Relaxed structures from a DFT study of the Σ3 (111)[1-10] symmetric tilt grain boundary in rock-salt HfN

They can include metastable forms and reference structures, such as a clean host or a free molecule. Learned potentials proposed many of the starting structures, and made any amorphous part.

One form of the boundary (HfN), relaxed in r2SCAN:
{"group": "P6_3/mmc", "cell": {"a": 3.2, "c": 26.322}, "sites": [["Hf", "2c", "1/3", "2/3", 0.25], ["Hf", "4e", 0, 0, 0.1493], ["Hf", "4f", "1/3", "2/3", 0.5492], ["N", "2a", 0, 0, 0], ["N", "4f", "1/3", "2/3", 0.1001], ["N", "4f", "1/3", "2/3", 0.6971]]}

The cleaved cell (10 Hf and 10 N atoms, net moment 0.5 μB), relaxed in r2SCAN with forces of up to 0.12 eV/Å left:
20
Lattice="3.1999 0 0 1.5999 2.7712 0 0 0 39.3215" pbc="T T F"
Hf 3.198 1.851 7.361
N 1.598 0.927 8.669
Hf 3.198 0.003 9.899
N 3.198 1.851 11.247
Hf 1.598 0.927 12.586
N 3.198 0.003 13.848
Hf 3.198 1.851 15.132
N 1.598 0.927 16.492
Hf 3.198 0.003 17.786
N 3.198 1.851 19.031
Hf 1.598 0.927 20.429
N 3.198 1.851 21.818
Hf 3.198 0.003 23.085
N 1.598 0.927 24.366
Hf 3.198 1.851 25.704
N 3.198 0.003 27.041
Hf 1.598 0.927 28.331
N 3.198 1.851 29.524
Hf 3.198 0.003 31.194
N 1.598 0.927 31.96

The cleaved cell (10 Hf and 10 N atoms, net moment 0.5 μB), relaxed in r2SCAN with forces of up to 0.12 eV/Å left:
20
Lattice="3.1999 0 0 1.5999 2.7712 0 0 0 39.3215" pbc="T T F"
N 1.598 0.927 7.361
Hf 3.198 0.003 8.127
N 3.198 1.851 9.797
Hf 1.598 0.927 10.991
N 3.198 0.003 12.28
Hf 3.198 1.851 13.617
N 1.598 0.927 14.956
Hf 3.198 0.003 16.236
N 3.198 1.851 17.504
Hf 1.598 0.927 18.893
N 3.198 1.851 20.29
Hf 3.198 0.003 21.535
N 1.598 0.927 22.829
Hf 3.198 1.851 24.189
N 3.198 0.003 25.473
Hf 1.598 0.927 26.735
N 3.198 1.851 28.075
Hf 3.198 0.003 29.422
N 1.598 0.927 30.652
Hf 3.198 1.851 31.96

The cleaved cell (6 Hf and 6 N atoms, net moment 0.5 μB), relaxed in r2SCAN with forces of up to 0.15 eV/Å left:
12
Lattice="3.1999 0 0 -1.5999 2.7712 0 0 0 28.6762" pbc="T T F"
Hf 0.001 1.847 7.304
N -1.599 2.771 8.614
Hf 1.601 0.923 9.85
N 0.001 1.847 11.193
Hf -1.599 2.771 12.527
N 1.601 0.923 13.793
Hf 0.001 1.847 15.091
N -1.599 2.771 16.45
Hf 1.601 0.923 17.742
N 0.001 1.847 18.936
Hf -1.599 2.771 20.606
N 1.601 0.923 21.372
